Relaxed structures: P-3m1 ThCu2P2(10-11) on P63/mmc MoTe2(0001)

3 cells of ThCu2P2(10-11) on 8 of MoTe2(0001), with [1-10-1] along [5-4-10]; the film is strained by +2.4% and −3.4% in the plane and +0.5% along its normal. The learned potential PET-MAD placed the film on the substrate, for up to three pairs of terminations. DFT then relaxed up to 6 Å on each side of the interface, with the rest of the substrate held and the rest of the film rigid, and the same atoms of each slab alone.

The interface (48 Cu, 32 Mo, 48 P, 64 Te and 24 Th atoms), relaxed in r2SCAN+rVV10:
216
Lattice="-1.7729 9.2123 0 -8.8645 -3.0708 0 0 0 64" pbc="T T F"
Te -7.097 -2.047 7.042
Te -8.87 1.024 7.042
Te -5.324 1.024 7.042
Te -1.778 1.024 7.042
Te -7.097 4.094 7.042
Te -3.551 4.094 7.042
Te -5.324 7.165 7.042
Te -1.778 7.165 7.042
Mo -8.871 -1.023 8.832
Mo -5.326 -1.023 8.832
Mo -7.099 2.048 8.832
Mo -3.553 2.048 8.832
Mo -8.871 5.119 8.832
Mo -5.326 5.119 8.832
Mo -1.78 5.119 8.832
Mo -3.553 8.19 8.832
Te -7.098 -2.047 10.626
Te -8.87 1.024 10.626
Te -5.325 1.024 10.626
Te -1.779 1.024 10.626
Te -7.098 4.094 10.626
Te -3.552 4.094 10.626
Te -5.325 7.165 10.626
Te -1.779 7.165 10.626
Te -8.865 -1.024 14.104
Te -5.319 -1.024 14.104
Te -7.092 2.047 14.104
Te -3.546 2.047 14.104
Te -8.865 5.118 14.104
Te -5.319 5.118 14.104
Te -1.773 5.118 14.104
Te -3.546 8.189 14.104
Mo -7.092 -2.047 15.899
Mo -8.865 1.024 15.899
Mo -5.319 1.024 15.899
Mo -1.773 1.024 15.899
Mo -7.092 4.094 15.899
Mo -3.546 4.094 15.899
Mo -5.319 7.165 15.899
Mo -1.773 7.165 15.899
Te -8.865 -1.024 17.694
Te -5.319 -1.024 17.694
Te -7.092 2.047 17.694
Te -3.546 2.047 17.694
Te -8.865 5.118 17.694
Te -5.319 5.118 17.694
Te -1.773 5.118 17.694
Te -3.546 8.189 17.694
Te -7.092 -2.047 21.223
Te -8.865 1.024 21.223
Te -5.319 1.024 21.223
Te -1.773 1.024 21.223
Te -7.092 4.094 21.223
Te -3.546 4.094 21.223
Te -5.319 7.165 21.223
Te -1.773 7.165 21.223
Mo -8.865 -1.024 23.019
Mo -5.319 -1.024 23.019
Mo -7.092 2.047 23.019
Mo -3.546 2.047 23.019
Mo -8.865 5.118 23.019
Mo -5.319 5.118 23.019
Mo -1.773 5.118 23.019
Mo -3.546 8.189 23.019
Te -7.092 -2.047 24.814
Te -8.865 1.024 24.814
Te -5.319 1.024 24.814
Te -1.773 1.024 24.814
Te -7.092 4.094 24.814
Te -3.546 4.094 24.814
Te -5.319 7.165 24.814
Te -1.773 7.165 24.814
Te -8.833 -1.013 28.301
Te -5.3 -1.004 28.259
Te -7.06 2.057 28.286
Te -3.508 2.068 28.301
Te -8.848 5.1 28.275
Te -5.298 5.122 28.296
Te -1.758 5.122 28.318
Te -3.513 8.232 28.28
Mo -5.298 7.208 30.038
Mo -7.043 -2.072 30.06
Mo -8.813 1.039 30.089
Mo -5.284 1.037 30.074
Mo -1.747 1.05 30.109
Mo -7.085 4.096 30.087
Mo -3.538 4.096 30.112
Mo -1.771 7.19 30.085
Te -5.324 5.179 31.846
Te -8.772 -1.015 31.858
Te -5.294 -1.019 31.858
Te -7.038 2.039 31.894
Te -3.529 2.055 31.907
Te -8.857 5.109 31.878
Te -1.746 5.133 31.876
Te -3.551 8.209 31.884
Cu -3.43 2.27 34.755
P -8.216 6.263 35.036
Cu -8.728 -2.805 35.102
P -1.144 2.158 35.067
P -4.666 4.195 35.063
Cu -6.941 4.366 35.14
Th -7.246 -0.233 35.191
Th -5.461 6.933 35.157
Th -1.936 4.851 35.294
P -4.497 0.43 35.502
P -8.057 2.474 35.51
P -2.714 7.571 35.512
Cu -2.196 0.375 36.233
Cu -5.686 2.394 36.238
Cu -9.258 4.462 36.252
Cu -0.883 2.574 37.391
Cu -4.428 4.621 37.388
Cu -7.969 6.673 37.363
P -5.682 6.546 38.048
P -7.457 -0.62 38.059
P -2.141 4.493 38.12
Th -4.686 0.086 38.338
Th -8.223 2.147 38.346
Th -2.913 7.265 38.345
P -1.917 0.82 38.566
P -5.451 2.862 38.568
P -8.999 4.921 38.573
Cu -8.483 -2.353 39.278
Cu -3.17 2.74 39.29
Cu -6.699 4.81 39.275
Cu -7.166 -0.181 40.465
Cu -1.847 4.937 40.465
Cu -5.393 6.984 40.465
P -4.9 -0.315 41.205
P -8.446 1.732 41.205
P -3.128 6.85 41.205
Th -2.165 0.389 41.406
Th -5.711 2.436 41.406
Th -9.257 4.483 41.406
P -8.296 -1.977 41.602
P -2.978 3.141 41.602
P -6.524 5.188 41.602
Cu -0.713 3.003 42.341
Cu -4.259 5.05 42.341
Cu -7.805 7.098 42.341
Cu -4.605 0.161 43.534
Cu -8.151 2.208 43.534
Cu -2.832 7.326 43.534
P -2.339 0.027 44.274
P -5.885 2.074 44.274
P -9.431 4.121 44.274
Th -8.469 -2.34 44.476
Th -3.15 2.778 44.476
Th -6.696 4.825 44.476
P -5.735 -1.635 44.672
P -9.281 0.412 44.672
P -3.962 5.53 44.672
Cu -7.017 0.274 45.41
Cu -1.698 5.392 45.41
Cu -5.244 7.439 45.41
Cu -2.043 0.503 46.603
Cu -5.589 2.55 46.603
Cu -9.135 4.597 46.603
P -8.643 -2.702 47.343
P -3.324 2.416 47.343
P -6.87 4.463 47.343
Th -5.907 -1.998 47.545
Th -9.453 0.049 47.545
Th -4.135 5.167 47.545
P -6.72 0.754 47.741
P -1.401 5.872 47.741
P -4.947 7.919 47.741
Cu -4.455 0.616 48.48
Cu -8.001 2.663 48.48
Cu -2.682 7.781 48.48
Cu -8.347 -2.226 49.673
Cu -3.028 2.892 49.673
Cu -6.574 4.939 49.673
P -0.762 2.758 50.413
P -4.308 4.805 50.413
P -7.854 6.852 50.413
Th -6.892 0.391 50.614
Th -1.573 5.509 50.614
Th -5.119 7.556 50.614
P -4.159 1.096 50.81
P -7.704 3.143 50.81
P -2.386 8.261 50.81
Cu -1.894 0.958 51.549
Cu -5.44 3.005 51.549
Cu -8.986 5.052 51.549
Cu -5.786 -1.884 52.742
Cu -9.331 0.163 52.742
Cu -4.013 5.281 52.742
P -7.094 -0.01 53.437
P -1.776 5.108 53.437
P -5.322 7.155 53.437
Th -4.335 0.713 53.662
Th -7.881 2.761 53.662
Th -2.563 7.878 53.662
P -1.562 1.434 53.948
P -5.108 3.481 53.948
P -8.654 5.528 53.948
Cu -8.146 -1.773 54.69
Cu -2.827 3.345 54.69
Cu -6.373 5.392 54.69
Cu -6.854 0.445 55.722
Cu -1.535 5.563 55.722
Cu -5.081 7.61 55.722
P -4.509 0.411 56.51
P -8.055 2.458 56.51
P -2.736 7.576 56.51
Th -1.77 1.067 56.748
Th -5.315 3.114 56.748
Th -8.861 5.161 56.748
Cu -5.608 -1.489 56.906
Cu -9.154 0.559 56.906
Cu -3.835 5.677 56.906
P -7.892 -1.347 57.066
P -2.573 3.771 57.066
P -6.119 5.818 57.066

The strained slab of P-3m1 ThCu2P2(10-11) alone (48 Cu, 48 P and 24 Th atoms), relaxed in r2SCAN+rVV10:
120
Lattice="-1.7729 9.2123 0 -8.8645 -3.0708 0 0 0 35.84" pbc="T T F"
P -1.104 2.183 6.889
P -4.65 4.231 6.889
P -8.195 6.278 6.889
Cu -8.703 -2.789 6.975
Cu -3.384 2.328 6.975
Cu -6.93 4.376 6.976
Th -7.23 -0.239 7.201
Th -1.911 4.879 7.201
Th -5.457 6.926 7.201
P -4.48 0.432 7.4
P -8.025 2.48 7.4
P -2.707 7.598 7.4
Cu -2.143 0.386 8.152
Cu -5.689 2.433 8.152
Cu -9.235 4.481 8.152
Cu -0.869 2.58 9.257
Cu -4.415 4.627 9.257
Cu -7.96 6.674 9.257
P -7.444 -0.616 9.996
P -2.126 4.502 9.996
P -5.671 6.55 9.996
Th -4.66 0.119 10.25
Th -8.206 2.166 10.25
Th -2.887 7.284 10.25
P -1.889 0.84 10.479
P -5.435 2.887 10.479
P -8.981 4.934 10.479
Cu -8.468 -2.355 11.205
Cu -3.149 2.763 11.204
Cu -6.695 4.81 11.204
Cu -7.154 -0.175 12.377
Cu -1.836 4.943 12.377
Cu -5.382 6.99 12.377
P -4.889 -0.31 13.117
P -8.435 1.737 13.117
P -3.116 6.855 13.117
Th -2.154 0.394 13.319
Th -5.7 2.441 13.319
Th -9.245 4.488 13.319
P -8.285 -1.972 13.515
P -2.966 3.146 13.515
P -6.512 5.194 13.515
Cu -0.702 3.009 14.254
Cu -4.247 5.056 14.254
Cu -7.793 7.103 14.254
Cu -4.593 0.166 15.447
Cu -8.139 2.214 15.447
Cu -2.82 7.332 15.447
P -2.328 0.032 16.187
P -5.873 2.079 16.187
P -9.419 4.126 16.187
Th -8.457 -2.335 16.388
Th -3.138 2.783 16.388
Th -6.684 4.83 16.388
P -5.724 -1.63 16.584
P -9.269 0.418 16.584
P -3.951 5.536 16.584
Cu -7.005 0.28 17.323
Cu -1.686 5.398 17.323
Cu -5.232 7.445 17.323
Cu -2.032 0.508 18.516
Cu -5.578 2.555 18.516
Cu -9.124 4.603 18.516
P -8.631 -2.697 19.256
P -3.312 2.421 19.256
P -6.858 4.468 19.256
Th -5.896 -1.993 19.458
Th -9.442 0.054 19.458
Th -4.123 5.172 19.458
P -6.708 0.759 19.654
P -1.389 5.877 19.654
P -4.935 7.925 19.654
Cu -4.444 0.621 20.392
Cu -7.989 2.669 20.392
Cu -2.671 7.787 20.392
Cu -8.335 -2.221 21.585
Cu -3.017 2.897 21.585
Cu -6.562 4.945 21.585
P -0.751 2.763 22.325
P -4.297 4.81 22.325
P -7.843 6.857 22.325
Th -6.88 0.396 22.527
Th -1.562 5.514 22.527
Th -5.107 7.561 22.527
P -4.147 1.101 22.723
P -7.693 3.148 22.723
P -2.374 8.266 22.723
Cu -1.882 0.963 23.462
Cu -5.428 3.01 23.462
Cu -8.974 5.058 23.462
Cu -5.774 -1.879 24.655
Cu -9.32 0.168 24.655
Cu -4.001 5.287 24.655
P -7.083 -0.005 25.35
P -1.764 5.113 25.35
P -5.31 7.16 25.35
Th -4.324 0.719 25.575
Th -7.87 2.766 25.575
Th -2.551 7.884 25.575
P -1.551 1.439 25.861
P -5.097 3.487 25.861
P -8.643 5.534 25.861
Cu -8.134 -1.768 26.602
Cu -2.815 3.35 26.602
Cu -6.361 5.397 26.602
Cu -6.842 0.451 27.635
Cu -1.523 5.568 27.635
Cu -5.069 7.616 27.635
P -4.497 0.416 28.422
P -8.043 2.463 28.422
P -2.724 7.581 28.422
Th -1.758 1.072 28.66
Th -5.304 3.119 28.66
Th -8.85 5.166 28.66
Cu -5.596 -1.483 28.819
Cu -9.142 0.564 28.819
Cu -3.823 5.682 28.819
P -7.88 -1.342 28.978
P -2.562 3.776 28.978
P -6.107 5.823 28.978
